Crystal record: Ga3AsTe3 (R3m)

This crystal was modelled from Tl3AsTe3 (R3m; itself a constructed crystal) by replacing Tl by Ga.

Structure relaxed by PBEsol in the program VASP. Relaxed separately: the machine-learned potential PET-OMAD-S and r2SCAN (GPAW).

Computing times, on virtual CPUs of a shared Intel Xeon server
Method | k-points | One run
PBEsol (VASP) | 7×7×7 | not given
MN15-L (VASP) | 7×7×7 | not given
r2SCAN (GPAW) | 7×7×7 | 1.9 min on 8 CPUs
HSE06 (VASP) | 4×4×4 | not given
HSEsol (VASP) | 4×4×4 | not given
PET-OMAD-S | n/a | under 1 s on 1 CPU
One run is the wall time to compute the 7-atom cell from scratch, at fixed geometry with those k-points, plus any analysis of its bands, orbitals and charges, which differs between methods.

A machine-learned potential finds that this structure, once disturbed, distorts and gains at least 29 meV per atom. The density of states is a broadened average over interpolated bands, and can be 20% or more from the value at the Fermi level itself.

Trigonal, R3m (No. 160, hexagonal axes), with a = 10.014 Å, c = 6.369 Å
As 3a (0, 0, 0.684)
Te 9b (0.0652, 0.5326, 0.140)
Ga 9b (0.3734, 0.1867, 0.322)

Property | PBEsol | PET-OMAD-S | r2SCAN
Formation energy (eV/atom) | 0.065 | 0.054 | 0.068
Volume per atom (Å³) | 26.34 | 26.53 | 31.53
Density of states at E_F (states/eV per atom) | 0.27 | n/a | 0.04
Highest phonon at Γ (cm⁻¹) | 161 | 163 | n/a

It has no band gap in PBEsol, and the states at the Fermi level are mainly Te p and Ga p.

At 0 K, PBEsol finds it unstable, with imaginary vibration at the zone centre (down to 65i cm⁻¹). In PBEsol it is unstable against its elements.